Relaxed point defects in Dy6Ni16Si7 (Fm-3m)

Each is one defect in a periodic cell, named by the atoms that it adds and removes. Nearby atoms may have rearranged, and its site needn't be the most stable one. Unless it was free, the lattice is the bulk crystal's, which may come from another functional.

One interstitial He atom (Dy6HeNi16Si7), relaxed in r2SCAN with the lattice free:
30
Lattice="-5.8529 -0.0004 5.8527 0 5.8523 5.8523 -5.8528 0.0004 -5.8527" pbc="T T T"
Dy -5.85 0.021 -3.297
Ni -7.273 1.444 -1.452
Ni -4.427 1.444 -1.452
Dy -9.119 0.021 -0.029
Si -5.85 0.021 -0.028
Dy -2.581 0.021 -0.029
Dy -5.85 3.29 -0.029
Ni -7.273 1.444 1.394
Ni -4.427 1.444 1.394
Ni -9.697 2.027 1.977
Ni -2.003 2.027 1.977
Ni -7.856 3.868 1.977
Ni -3.845 3.868 1.977
Si -8.777 0.021 2.898
Si -2.924 0.021 2.898
Si -5.85 2.947 2.898
Dy -5.85 0.021 3.24
Ni -7.856 2.027 3.818
Ni -3.844 2.027 3.818
Ni -9.697 3.868 3.818
Ni -2.003 3.868 3.818
Ni -7.273 4.451 4.401
Ni -4.427 4.451 4.401
He -5.85 0.023 5.822
Dy -5.85 2.605 5.824
Si -8.777 2.947 5.824
Si -2.924 2.947 5.824
Ni -7.273 4.45 7.247
Ni -4.427 4.45 7.247
Si -5.85 2.947 8.75
